Relaxed surfaces of C3Ti5V (C2/m)

Miller indices refer to the conventional cell with roughly a = 10.5 Å, b = 6.0 Å, c = 14.8 Å, beta = 90.1°. A slab's termination, or an adsorbate's site, needn't be the most stable one. Unless it was free, the lattice is the bulk crystal's, which may come from another functional.

A (11-2) slab (36 C, 60 Ti and 12 V atoms, net moment 3.8 μB), relaxed in r2SCAN with the first 36 atoms held:
108
Lattice="6.0367 0 0 -0.0202 18.0434 0 0 0 25.5243" pbc="T T F"
Ti 6.03 3.038 11.623
C 1.483 4.496 11.643
Ti 6.02 5.951 11.613
Ti 0.009 9.067 11.629
C 4.553 16.554 11.638
Ti 0.044 18.016 11.642
Ti 2.975 3.033 11.67
C 4.502 4.495 11.674
Ti 2.975 5.958 11.661
Ti 2.998 9.063 11.662
C 1.509 10.524 11.656
C 4.528 10.524 11.656
Ti 0.02 11.986 11.65
Ti 3.01 11.982 11.683
Ti 0.044 15.091 11.651
Ti 3.035 15.098 11.699
C 1.535 16.553 11.669
Ti 3.026 18.011 11.689
Ti 1.525 4.487 13.732
V 4.358 4.496 13.664
Ti 1.535 10.53 13.742
V 4.369 10.525 13.666
Ti 4.464 16.55 13.73
C 3.053 0.034 13.8
Ti 4.553 1.524 13.843
C 3.039 3.005 13.788
C 3.025 5.977 13.775
Ti 1.594 7.504 13.845
Ti 4.471 7.505 13.817
C 3.03 9.037 13.774
C 3.029 12.027 13.788
Ti 4.522 13.524 13.833
C 3.027 15.017 13.801
Ti 1.587 16.55 13.758
V 1.72 1.515 13.911
V 1.689 13.529 13.909
C 1.477 1.482 7.278
C 4.477 1.477 7.307
C 1.457 7.54 7.299
C 4.456 7.541 7.321
C 1.537 13.534 7.311
C 4.534 13.535 7.314
Ti 6.007 0.065 7.467
Ti 2.969 2.89 7.532
Ti 5.997 2.902 7.456
Ti 2.949 6.13 7.544
Ti 5.98 6.117 7.464
Ti 5.983 8.952 7.475
Ti 0.014 12.119 7.481
Ti 0.018 14.954 7.481
Ti 2.986 0.064 7.581
Ti 2.965 8.958 7.605
Ti 3.043 12.112 7.573
Ti 3.045 14.954 7.563
V 1.379 1.494 9.394
V 1.347 7.529 9.418
C 0.018 0.011 9.546
Ti 4.523 1.478 9.487
C -0.002 2.957 9.529
Ti 1.425 4.506 9.539
C 6.019 6.049 9.532
Ti 4.502 7.53 9.5
C 6.013 9.016 9.547
Ti 1.451 13.534 9.492
Ti 4.57 13.541 9.502
Ti 4.6 4.495 9.558
Ti 1.473 10.518 9.562
V 4.682 10.529 9.63
C -0.012 12.019 9.554
C 0.004 15.056 9.555
V 4.712 16.548 9.617
Ti 1.498 16.556 9.571
Ti 3.113 0.056 15.925
C 1.58 1.518 15.896
C 4.613 1.512 15.923
Ti 0.057 2.989 15.949
Ti 3.112 2.977 15.922
Ti 5.987 6.032 15.934
Ti 3.008 6.057 15.892
C 1.473 7.515 15.898
C 4.509 7.513 15.911
Ti 3.01 8.968 15.897
Ti 5.987 9.002 15.938
Ti 6.021 12.026 15.932
Ti 3.054 12.06 15.91
C 1.516 13.51 15.868
C 4.552 13.522 15.919
Ti 0.007 14.993 15.936
Ti 3.053 14.979 15.912
Ti 0.074 0.041 15.958
V 4.703 4.503 17.838
V 1.351 13.515 17.838
V 4.728 16.535 17.801
V 1.312 7.517 17.863
Ti 1.433 10.512 17.949
Ti 1.481 1.516 17.956
Ti 4.702 1.502 17.999
Ti 1.469 4.552 17.991
Ti 4.576 7.502 17.991
Ti 4.654 10.526 17.978
Ti 4.618 13.54 17.995
Ti 1.487 16.509 17.981
C 0.066 3.035 18.138
C 0.016 6.032 18.12
C 0.007 8.992 18.146
C 0.033 12.048 18.143
C 0.054 15.011 18.112
C 0.065 18.019 18.131

A (101) slab (36 C, 60 Ti and 12 V atoms, net moment 5.7 μB), relaxed in r2SCAN with the first 36 atoms held:
108
Lattice="6.016 0 0 0 18.1256 0 0 0 25.5472" pbc="T T F"
Ti 1.553 10.537 11.65
Ti 4.463 10.537 11.65
C 3.008 12.036 11.635
Ti 1.555 13.538 11.608
Ti 4.461 13.538 11.608
Ti 1.54 1.416 11.653
Ti 4.476 1.416 11.653
C 3.008 2.935 11.657
Ti 1.555 4.455 11.727
Ti 4.461 4.455 11.727
C 3.008 5.957 11.701
Ti 1.553 7.456 11.686
Ti 4.463 7.456 11.686
C 3.008 8.996 11.668
C 3.008 15.057 11.679
Ti 1.54 16.577 11.682
Ti 4.476 16.577 11.682
C 3.008 18.059 11.668
V 3.008 9.161 13.655
Ti 3.008 11.999 13.723
V 3.008 15.2 13.678
Ti 3.008 3.025 13.757
C 1.483 4.458 13.83
C 4.533 4.458 13.83
Ti 3.008 5.917 13.785
Ti 0 9.032 13.808
C 1.525 10.492 13.764
C 4.491 10.492 13.764
Ti 0 11.924 13.837
Ti 0 15.066 13.835
C 1.504 16.538 13.797
C 4.512 16.538 13.797
Ti 3.008 18.009 13.759
Ti 0 2.951 13.871
V 0 5.788 13.939
V 0 17.875 13.916
C 0 2.996 7.315
C 0 5.991 7.33
C 0 12.026 7.324
C 0 15.086 7.294
C 0 18.101 7.281
C 0 9.032 7.381
Ti 1.421 1.483 7.475
Ti 4.595 1.483 7.475
Ti 1.418 7.507 7.52
Ti 4.598 7.507 7.52
Ti 1.412 13.55 7.465
Ti 4.604 13.55 7.465
Ti 1.411 16.6 7.528
Ti 4.605 16.6 7.528
Ti 1.422 4.483 7.572
Ti 4.594 4.483 7.572
Ti 1.413 10.524 7.65
Ti 4.603 10.524 7.65
V 0 0.072 9.405
V 0 12.165 9.427
Ti 0 2.95 9.508
Ti 0 6.046 9.517
Ti 3.008 12.083 9.547
C 1.471 13.535 9.53
C 4.545 13.535 9.53
Ti 0 15.06 9.476
C 1.488 1.447 9.556
C 4.528 1.447 9.556
V 3.008 2.779 9.627
Ti 3.008 6.002 9.6
C 1.516 7.499 9.59
C 4.5 7.499 9.59
Ti 0 8.967 9.555
Ti 3.008 14.963 9.557
Ti 3.008 18.109 9.56
V 3.008 8.832 9.661
Ti 1.455 4.425 15.942
Ti 4.561 4.425 15.942
C 0 5.977 15.885
Ti 1.485 7.509 15.915
Ti 4.531 7.509 15.915
C 0 8.987 15.894
Ti 1.453 10.491 15.886
Ti 4.563 10.491 15.886
C 0 12.02 15.898
Ti 1.496 13.532 15.936
Ti 4.52 13.532 15.936
C 0 15.005 15.916
Ti 1.459 16.498 15.928
Ti 4.557 16.498 15.928
C 0 18.029 15.908
Ti 1.469 1.418 15.987
Ti 4.547 1.418 15.987
C 0 2.916 15.956
V 3.008 2.791 17.837
V 0 6.15 17.849
V 0 12.167 17.85
V 3.008 14.827 17.852
Ti 0 0.016 17.978
Ti 0 2.857 18.029
Ti 3.008 6.024 17.962
Ti 0 8.921 17.967
Ti 3.008 8.858 17.962
Ti 3.008 12.038 17.995
Ti 0 14.903 17.993
Ti 3.008 18.121 18.001
C 1.487 7.449 18.124
C 4.529 7.449 18.124
C 1.494 13.453 18.133
C 4.522 13.453 18.133
C 1.514 1.428 18.164
C 4.502 1.428 18.164

A (001) slab (12 C, 20 Ti and 4 V atoms, net moment 7.3 μB), relaxed in r2SCAN with the first 12 atoms held:
36
Lattice="6.016 0 0 3.008 5.2339 0 0 0 28.1698" pbc="T T F"
Ti 1.455 0.981 12.253
Ti 4.561 0.981 12.253
Ti 6.016 3.584 12.284
V 3.008 3.784 12.3
C 4.491 4.469 13.446
C 7.541 4.469 13.446
C 6.016 1.865 13.464
Ti 6.016 0.145 14.648
Ti 3.008 0.009 14.654
Ti 4.563 2.76 14.671
Ti 7.469 2.76 14.671
C 6.016 3.586 15.948
Ti 6.016 0.042 7.415
Ti 3.008 0.163 7.386
Ti 1.558 2.628 7.376
Ti 4.458 2.628 7.376
C 3.008 3.527 8.545
C 1.489 0.928 8.576
C 4.527 0.928 8.576
V 6.016 1.609 9.742
Ti 3.008 1.809 9.752
Ti 4.47 4.408 9.766
Ti 7.562 4.408 9.766
C 6.016 0.071 11.014
Ti 3.008 1.82 17.166
V 6.016 2.01 17.196
Ti 4.54 4.466 17.186
Ti 7.492 4.466 17.186
C 3.008 0.094 18.417
C 4.523 2.702 18.377
C 7.509 2.702 18.377
V 3.008 3.386 19.504
Ti 6.016 3.581 19.513
Ti 1.571 1.013 19.612
Ti 4.445 1.013 19.612
C 3.008 1.944 20.646

A (001) slab (12 C, 20 Ti and 4 V atoms, net moment 7.3 μB), relaxed in r2SCAN with the first 12 atoms held:
36
Lattice="6.016 0 0 3.008 5.2339 0 0 0 28.2044" pbc="T T F"
C 6.016 3.515 12.288
Ti 3.008 1.766 13.548
Ti 4.548 4.396 13.526
Ti 7.484 4.396 13.526
V 6.016 1.972 13.566
C 3.008 0.035 14.724
C 4.512 2.652 14.724
C 7.52 2.652 14.724
Ti 1.54 0.909 15.921
Ti 4.476 0.909 15.921
V 3.008 3.333 15.881
Ti 6.016 3.539 15.899
C 3.008 5.181 7.539
Ti 1.432 0.876 8.577
Ti 4.584 0.876 8.577
Ti 6.016 3.545 8.682
V 3.008 3.724 8.662
C 6.016 1.804 9.778
C 4.498 4.412 9.793
C 7.534 4.412 9.793
Ti 6.016 0.083 11.035
Ti 4.55 2.685 11.02
Ti 7.482 2.685 11.02
Ti 6.016 5.199 11.024
C 3.008 1.796 17.159
Ti 3.008 0.125 18.437
Ti 1.551 2.617 18.443
Ti 4.465 2.617 18.443
Ti 6.016 0.007 18.456
C 1.501 0.894 19.664
C 4.516 0.894 19.664
C 3.008 3.522 19.662
V 6.016 1.659 20.748
Ti 3.008 1.776 20.792
Ti 4.434 4.435 20.857
Ti 7.598 4.435 20.857

A (20-1) slab (36 C, 60 Ti and 12 V atoms, net moment 20.5 μB), relaxed in r2SCAN with the first 36 atoms held:
108
Lattice="6.016 0 0 -3.008 15.6247 0 0 0 28.3557" pbc="T T F"
C 3.008 6.912 12.29
C 0 12.136 12.324
C 0 1.736 12.359
Ti 1.553 6.06 13.524
Ti 4.463 6.06 13.524
Ti 3.008 8.598 13.523
Ti -1.468 11.294 13.545
Ti 1.468 11.294 13.545
Ti 1.453 0.893 13.602
Ti 4.563 0.893 13.602
Ti 0 3.417 13.591
Ti 0 8.648 13.649
Ti 0 13.817 13.569
V 3.008 3.469 13.785
V 3.008 13.868 13.769
C 1.525 2.614 14.81
C 4.491 2.614 14.81
C 3.008 5.188 14.794
C 1.525 7.763 14.778
C 4.491 7.763 14.778
C 0 10.417 14.785
C -1.504 13.001 14.794
C 1.504 13.001 14.794
C 3.008 15.585 14.803
V 3.008 6.908 15.803
V 0 12.134 15.819
Ti 0 1.729 15.939
Ti 0 6.959 15.997
Ti -1.453 9.484 15.987
Ti 1.453 9.484 15.987
Ti 3.008 12.184 16.019
Ti -1.54 14.707 16.044
Ti 1.54 14.707 16.044
Ti 3.008 1.779 16.066
Ti 1.553 4.316 16.064
Ti 4.463 4.316 16.064
C 0 5.173 7.521
C 3.008 10.409 7.524
C 0 15.616 7.572
Ti 3.008 1.636 8.628
Ti 1.417 4.342 8.588
Ti 4.599 4.342 8.588
Ti 0 6.818 8.572
Ti -1.583 9.6 8.583
Ti 1.583 9.6 8.583
Ti 3.008 12.043 8.597
Ti -1.423 14.8 8.622
Ti 1.423 14.8 8.622
Ti 3.008 6.915 8.743
V 0 1.749 8.922
V 0 12.122 8.907
C 1.485 6.033 9.829
C 4.531 6.033 9.829
C 3.008 8.68 9.822
C 1.501 0.867 9.879
C 4.515 0.867 9.879
C 0 3.485 9.889
C -1.527 11.259 9.866
C 1.527 11.259 9.866
C 0 13.877 9.868
V 0 5.199 10.947
V 3.008 10.388 10.969
Ti 0 15.618 11.048
Ti 0 0.035 11.14
Ti 1.471 2.593 11.146
Ti 4.545 2.593 11.146
Ti 3.008 5.217 11.079
Ti 1.547 7.76 11.054
Ti 4.469 7.76 11.054
Ti 0 10.441 11.092
Ti -1.48 12.978 11.114
Ti 1.48 12.978 11.114
C 0 8.643 17.225
C 3.008 3.458 17.3
C 3.008 13.869 17.264
Ti 3.008 5.146 18.522
Ti -1.46 7.792 18.455
Ti 1.46 7.792 18.455
Ti 0 10.332 18.463
Ti -1.538 13.024 18.487
Ti 1.538 13.024 18.487
Ti 3.008 15.548 18.515
Ti 1.555 2.618 18.551
Ti 4.461 2.618 18.551
Ti 3.008 10.386 18.562
V 0 5.175 18.687
V 0 15.609 18.685
C 0 6.896 19.708
C -1.503 9.508 19.717
C 1.503 9.508 19.717
C 3.008 12.123 19.734
C -1.485 14.738 19.74
C 1.485 14.738 19.74
C 3.008 1.691 19.774
C 1.485 4.341 19.762
C 4.531 4.341 19.762
V 0 8.63 20.696
V 3.008 13.869 20.719
Ti 3.008 3.461 20.877
Ti 3.008 8.723 20.907
Ti -1.569 11.207 20.915
Ti 1.569 11.207 20.915
Ti 0 13.92 20.942
Ti 1.571 0.788 20.975
Ti 4.445 0.788 20.975
Ti 0 3.544 20.988
Ti 1.437 6.04 20.953
Ti 4.579 6.04 20.953

A (221) slab (48 C, 80 Ti and 16 V atoms, net moment 35.5 μB), relaxed in r2SCAN with the first 67 atoms held:
144
Lattice="6.0367 0 0 2.8748 29.9641 0 0 0 27.2598" pbc="T T F"
Ti 1.425 9.561 11.349
Ti 4.585 9.54 11.368
Ti 2.98 24.536 11.416
Ti 5.971 24.506 11.455
C 1.505 0.71 11.596
C 4.522 0.733 11.575
C 2.963 15.699 11.56
Ti 3.01 6.885 11.795
Ti 6.057 6.912 11.774
Ti 7.458 21.883 11.836
V 4.625 21.831 11.892
C 2.916 28.124 12.022
Ti 1.535 4.4 12.209
V 4.369 4.452 12.152
Ti 5.984 19.398 12.25
Ti 2.937 19.371 12.27
C 7.489 25.573 12.448
C 6.031 10.584 12.484
C 4.472 25.55 12.469
Ti 6.014 1.747 12.628
Ti 3.023 1.777 12.589
Ti 4.409 16.743 12.676
Ti 7.569 16.722 12.695
C 5.963 22.954 12.875
Ti 7.439 29.204 13.036
V 4.235 29.259 12.996
Ti 2.971 14.244 13.091
Ti 5.952 14.207 13.12
C 3.029 5.42 13.306
C 4.466 20.402 13.306
C 7.485 20.402 13.306
Ti 2.98 26.598 13.491
Ti 5.962 26.561 13.52
V 4.698 11.546 13.616
Ti 1.494 11.601 13.575
C 2.969 17.851 13.736
Ti 4.523 24.062 13.935
Ti 7.4 24.083 13.916
Ti 3.035 9.064 14.022
Ti 6.08 9.094 13.983
C 0.027 0.256 14.127
C 4.461 15.255 14.142
C 7.48 15.232 14.163
Ti 5.996 21.434 14.341
Ti 4.522 6.44 14.403
Ti 2.948 21.407 14.362
V 1.689 6.389 14.459
C 6.016 12.681 14.589
V 4.307 18.974 14.719
Ti 6.037 3.929 14.837
Ti 3.048 3.955 14.817
Ti 7.511 18.922 14.776
C 1.535 10.108 15.036
C 4.553 10.131 15.015
C 5.969 25.106 15.051
Ti 1.473 1.301 15.243
Ti 2.961 16.299 15.156
Ti 5.953 16.269 15.195
Ti 4.633 1.28 15.262
C 3.027 7.512 15.442
Ti 4.502 13.762 15.604
V 7.335 13.817 15.563
Ti 5.891 28.729 15.687
Ti 2.909 28.766 15.658
C 1.53 4.96 15.873
C 4.548 4.96 15.873
C 2.967 19.942 15.873
C 2.916 11.576 7.505
Ti 2.95 15.161 8.101
Ti 5.951 15.063 8.226
C 5.924 6.425 8.332
Ti 4.436 12.522 8.398
V 1.676 12.497 8.505
Ti 3.011 10.07 8.81
Ti 6.037 10.007 8.917
C 4.441 16.282 8.961
C 7.47 16.269 8.964
Ti 1.414 7.36 9.23
V 4.674 7.307 9.358
C 3.011 13.608 9.472
Ti 6.029 4.907 9.627
Ti 3.017 4.836 9.745
C 4.528 11.033 9.869
C 1.511 11.06 9.877
Ti 1.608 2.193 10.146
Ti 4.462 2.207 10.123
Ti 2.938 17.138 10.085
Ti 5.953 17.117 10.08
C 2.878 26.043 10.082
C 6.026 8.447 10.288
V 4.368 14.752 10.443
Ti 1.459 14.685 10.492
Ti 2.877 29.645 10.595
Ti 5.904 29.692 10.558
C 1.509 5.875 10.691
C 4.53 5.863 10.728
Ti 6.015 12.069 10.946
C 5.915 20.937 10.931
Ti 3.048 12.083 10.967
Ti 4.383 27.021 10.977
V 7.652 26.97 11.044
C 3.03 3.324 11.157
Ti 6.057 11.161 16.02
Ti 3.02 11.133 16.054
Ti 7.463 26.114 16.149
V 4.602 26.046 16.171
C 6.056 2.39 16.313
Ti 1.564 8.593 16.467
Ti 4.46 8.631 16.455
Ti 6.008 23.586 16.543
Ti 2.964 23.564 16.573
C 6.006 14.658 16.761
C 4.4 29.776 16.757
C 7.416 29.756 16.756
Ti 6.063 5.932 16.925
Ti 3.049 5.996 16.87
Ti 4.49 20.938 16.969
V 7.671 20.91 16.99
V 1.443 3.483 17.211
C 5.924 27.189 17.165
Ti 4.64 3.496 17.339
Ti 5.988 18.368 17.334
Ti 3.009 18.437 17.358
C 4.476 24.626 17.588
C 7.496 24.61 17.617
Ti 6.051 0.849 17.7
Ti 4.603 15.827 17.721
Ti 7.433 15.843 17.686
Ti 3.039 0.774 17.833
C 2.97 22.015 18.009
V 7.255 28.313 18.134
Ti 4.473 28.276 18.211
C 4.518 19.435 18.437
C 7.512 19.486 18.369
Ti 2.953 25.593 18.642
Ti 5.975 25.658 18.581
C 6.023 16.745 18.886
Ti 4.393 23.126 19.024
Ti 7.561 23.112 19.049
C 5.994 29.219 19.124
Ti 2.999 20.479 19.405
Ti 6.022 20.375 19.471
V 7.448 17.939 19.623
Ti 4.606 17.901 19.79

A (001) slab (24 C, 40 Ti and 8 V atoms, net moment 15.1 μB), relaxed in r2SCAN:
72
Lattice="6.016 0 0 0 10.4678 0 0 0 29.447" pbc="T T F"
C 0 10.394 7.519
Ti 1.428 0.864 8.556
Ti 4.588 0.864 8.556
Ti 1.574 6.118 8.613
Ti 4.442 6.118 8.613
V 0 8.94 8.648
Ti 0 3.548 8.674
V 3.008 3.655 8.722
Ti 3.008 8.758 8.665
C 0 1.791 9.761
C 1.504 4.417 9.801
C 4.512 4.417 9.801
C 3.008 7.027 9.803
C 1.49 9.639 9.775
C 4.527 9.639 9.775
Ti 0 0.079 11.016
Ti 1.463 2.678 11.006
Ti 4.553 2.678 11.006
Ti 0 5.176 11.031
Ti 3.008 5.301 11.004
Ti 1.548 7.927 11.015
Ti 4.468 7.927 11.015
Ti 3.008 10.432 11.002
C 0 3.495 12.293
C 3.008 8.757 12.286
Ti 3.008 1.766 13.536
Ti 1.465 4.392 13.527
Ti 4.551 4.392 13.527
Ti 1.537 9.635 13.527
Ti 4.479 9.635 13.527
V 0 1.962 13.573
Ti 0 6.997 13.55
V 3.008 7.211 13.565
C 3.008 0.039 14.721
C 1.504 2.652 14.724
C 4.512 2.652 14.724
C 0 5.266 14.726
C 1.504 7.886 14.724
C 4.512 7.886 14.724
Ti 1.543 0.913 15.92
Ti 4.473 0.913 15.92
V 3.008 3.342 15.874
Ti 0 3.539 15.911
Ti 1.471 6.138 15.92
Ti 4.545 6.138 15.92
V 0 8.562 15.882
Ti 3.008 8.776 15.897
C 3.008 1.81 17.154
C 0 7.015 17.161
Ti 0 0.004 18.443
Ti 3.008 0.129 18.416
Ti 1.545 2.626 18.442
Ti 4.471 2.626 18.442
Ti 3.008 5.226 18.431
Ti 0 5.34 18.445
Ti 1.46 7.846 18.432
Ti 4.556 7.846 18.432
C 1.504 0.888 19.646
C 4.513 0.888 19.646
C 0 8.745 19.644
C 3.008 3.514 19.686
C 1.519 6.134 19.672
C 4.498 6.134 19.672
V 0 1.65 20.725
Ti 3.008 1.757 20.773
V 3.008 6.832 20.799
Ti 0 7.015 20.782
Ti 1.434 9.654 20.834
Ti 4.582 9.654 20.834
Ti 1.58 4.441 20.891
Ti 4.436 4.441 20.891
C 3.008 5.379 21.928

A (221) slab (48 C, 80 Ti and 16 V atoms, net moment 32.1 μB), relaxed in r2SCAN with the first 75 atoms held:
144
Lattice="6.0367 0 0 2.8748 29.9641 0 0 0 28.3569" pbc="T T F"
C 1.505 0.71 11.596
C 4.522 0.733 11.575
C 2.963 15.699 11.56
Ti 3.01 6.885 11.795
Ti 6.057 6.912 11.774
Ti 7.458 21.883 11.836
V 4.625 21.831 11.892
C 2.916 28.124 12.022
Ti 1.535 4.4 12.209
V 4.369 4.452 12.152
Ti 5.984 19.398 12.25
Ti 2.937 19.371 12.27
C 7.489 25.573 12.448
C 6.031 10.584 12.484
C 4.472 25.55 12.469
Ti 6.014 1.747 12.628
Ti 3.023 1.777 12.589
Ti 4.409 16.743 12.676
Ti 7.569 16.722 12.695
C 5.963 22.954 12.875
Ti 7.439 29.204 13.036
V 4.235 29.259 12.996
Ti 2.971 14.244 13.091
Ti 5.952 14.207 13.12
C 3.029 5.42 13.306
C 4.466 20.402 13.306
C 7.485 20.402 13.306
Ti 2.98 26.598 13.491
Ti 5.962 26.561 13.52
V 4.698 11.546 13.616
Ti 1.494 11.601 13.575
C 2.969 17.851 13.736
Ti 4.523 24.062 13.935
Ti 7.4 24.083 13.916
Ti 3.035 9.064 14.022
Ti 6.08 9.094 13.983
C 0.027 0.256 14.127
C 4.461 15.255 14.142
C 7.48 15.232 14.163
Ti 5.996 21.434 14.341
Ti 4.522 6.44 14.403
Ti 2.948 21.407 14.362
V 1.689 6.389 14.459
C 6.016 12.681 14.589
V 4.307 18.974 14.719
Ti 6.037 3.929 14.837
Ti 3.048 3.955 14.817
Ti 7.511 18.922 14.776
C 1.535 10.108 15.036
C 4.553 10.131 15.015
C 5.969 25.106 15.051
Ti 1.473 1.301 15.243
Ti 2.961 16.299 15.156
Ti 5.953 16.269 15.195
Ti 4.633 1.28 15.262
C 3.027 7.512 15.442
Ti 4.502 13.762 15.604
V 7.335 13.817 15.563
Ti 5.891 28.729 15.687
Ti 2.909 28.766 15.658
C 1.53 4.96 15.873
C 4.548 4.96 15.873
C 2.967 19.942 15.873
Ti 3.026 11.119 16.087
Ti 6.081 11.156 16.058
Ti 7.469 26.123 16.142
V 4.636 26.068 16.183
C 6.069 2.408 16.303
Ti 1.587 8.62 16.502
Ti 4.464 8.64 16.483
Ti 2.974 23.586 16.589
Ti 6.019 23.616 16.551
C 6.002 14.778 16.694
C 4.399 29.777 16.709
C 7.419 29.754 16.731
C 2.925 11.583 7.501
Ti 2.952 15.183 8.106
Ti 5.952 15.084 8.226
Ti 4.442 12.532 8.399
V 1.681 12.505 8.503
Ti 3.016 10.074 8.799
Ti 6.048 10.004 8.922
C 4.441 16.3 8.973
C 7.471 16.289 8.972
Ti 1.408 7.351 9.268
V 4.611 7.354 9.412
C 3.016 13.619 9.468
Ti 3.002 4.838 9.737
Ti 6.024 4.899 9.685
C 4.532 11.038 9.861
C 1.521 11.063 9.873
Ti 1.6 2.2 10.147
Ti 4.464 2.217 10.121
Ti 5.953 17.139 10.095
Ti 2.938 17.172 10.09
C 2.872 26.089 10.064
C 6.042 8.457 10.304
V 4.365 14.766 10.443
Ti 1.465 14.697 10.485
Ti 5.906 29.701 10.546
Ti 2.877 29.648 10.593
C 1.498 5.879 10.715
C 4.524 5.857 10.742
Ti 6.021 12.066 10.945
Ti 3.053 12.089 10.961
Ti 4.387 27.036 10.982
V 7.643 26.993 11.049
C 3.028 3.319 11.158
Ti 4.577 9.541 11.362
Ti 1.439 9.571 11.359
Ti 2.96 24.58 11.371
Ti 5.979 24.512 11.492
Ti 3.045 5.997 16.856
Ti 6.063 5.931 16.966
V 7.667 20.915 16.993
Ti 4.487 20.953 16.97
C 5.943 27.204 17.172
V 1.38 3.533 17.255
Ti 5.975 18.412 17.298
Ti 4.637 3.486 17.366
Ti 3.014 18.437 17.369
C 4.489 24.649 17.596
C 7.507 24.634 17.622
Ti 6.06 0.85 17.686
Ti 4.591 15.862 17.717
Ti 7.462 15.874 17.667
Ti 3.038 0.783 17.8
C 2.971 22.022 18.014
V 7.261 28.335 18.132
Ti 4.481 28.296 18.203
C 6.162 4.417 18.27
C 7.507 19.488 18.381
C 4.506 19.459 18.461
Ti 2.966 25.623 18.636
Ti 5.989 25.678 18.591
C 6.045 16.804 18.844
Ti 4.388 23.148 19.033
Ti 7.571 23.133 19.05
C 5.999 29.244 19.114
Ti 2.988 20.495 19.406
Ti 6.016 20.396 19.52
V 7.375 18.005 19.661
Ti 4.628 17.917 19.838
C 6.137 18.836 20.754

A (20-1) slab (36 C, 60 Ti and 12 V atoms, net moment 20.8 μB), relaxed in r2SCAN with the first 39 atoms held:
108
Lattice="6.016 0 0 -3.008 15.6247 0 0 0 29.4853" pbc="T T F"
C 3.008 3.453 12.221
C 0 8.677 12.256
C 3.008 13.901 12.29
Ti 1.553 2.602 13.456
Ti 4.463 2.602 13.456
Ti 3.008 5.139 13.454
Ti -1.468 7.836 13.476
Ti 1.468 7.836 13.476
Ti 0 10.358 13.5
Ti -1.555 13.058 13.533
Ti 1.555 13.058 13.533
Ti 3.008 15.583 13.522
Ti 0 5.189 13.58
V 3.008 0.01 13.716
V 3.008 10.409 13.701
C 3.008 1.729 14.725
C 1.525 4.304 14.71
C 4.491 4.304 14.71
C 0 6.958 14.716
C -1.504 9.542 14.725
C 1.504 9.542 14.725
C 3.008 12.126 14.735
C -1.483 14.779 14.741
C 1.483 14.779 14.741
V 3.008 3.449 15.735
V 0 8.675 15.75
Ti 0 3.5 15.929
Ti 1.453 6.025 15.918
Ti 4.563 6.025 15.918
Ti 3.008 13.895 15.871
Ti 1.553 0.857 15.995
Ti 4.463 0.857 15.995
Ti 3.008 8.725 15.951
Ti -1.54 11.248 15.975
Ti 1.54 11.248 15.975
Ti 0 13.945 15.997
C 3.008 0.006 17.23
C 0 5.182 17.161
C 3.008 10.407 17.195
C 0 12.168 7.483
Ti 0 3.385 8.541
Ti -1.423 11.336 8.529
Ti 1.423 11.336 8.529
Ti 0 13.81 8.537
Ti 1.436 0.889 8.578
Ti 4.58 0.889 8.578
Ti 1.57 6.119 8.551
Ti 4.446 6.119 8.551
Ti 3.008 8.606 8.597
Ti 3.008 3.459 8.651
V 0 8.653 8.817
V 3.008 13.929 8.841
C 0 0.027 9.827
C 1.482 2.585 9.768
C 4.534 2.585 9.768
C 3.008 5.225 9.758
C 1.521 7.793 9.794
C 4.495 7.793 9.794
C 0 10.414 9.775
C -1.506 13.031 9.793
C 1.506 13.031 9.793
V 0 1.747 10.844
V 3.008 6.926 10.847
Ti 3.008 1.772 11
Ti 1.554 4.302 10.98
Ti 4.462 4.302 10.98
Ti 0 6.986 11.02
Ti -1.476 9.514 11.035
Ti 1.476 9.514 11.035
Ti 0 12.155 10.954
Ti 3.008 12.203 11.057
Ti -1.541 14.755 11.071
Ti 1.541 14.755 11.071
Ti 3.008 1.691 18.44
Ti 1.469 4.329 18.375
Ti 4.547 4.329 18.375
Ti 0 6.882 18.387
Ti -1.529 9.571 18.414
Ti 1.529 9.571 18.414
Ti 3.008 12.102 18.432
Ti 3.008 6.926 18.483
Ti -1.455 14.781 18.472
Ti 1.455 14.781 18.472
V 0 1.719 18.601
V 0 12.159 18.557
C 0 3.438 19.619
C 1.485 0.881 19.675
C 4.532 0.881 19.675
C 1.503 6.051 19.65
C 4.513 6.051 19.65
C 3.008 8.668 19.661
C -1.484 11.291 19.666
C 1.484 11.291 19.666
C 0 13.867 19.708
V 0 5.159 20.603
V 3.008 10.424 20.625
Ti 3.008 0.018 20.792
Ti 0 0.1 20.906
Ti 1.439 2.582 20.866
Ti 4.577 2.582 20.866
Ti 3.008 5.277 20.911
Ti 1.585 7.742 20.907
Ti 4.432 7.742 20.907
Ti 0 10.51 20.933
Ti -1.427 12.955 20.944
Ti 1.427 12.955 20.944
C 3.008 6.926 21.959
C 0 12.147 22.003
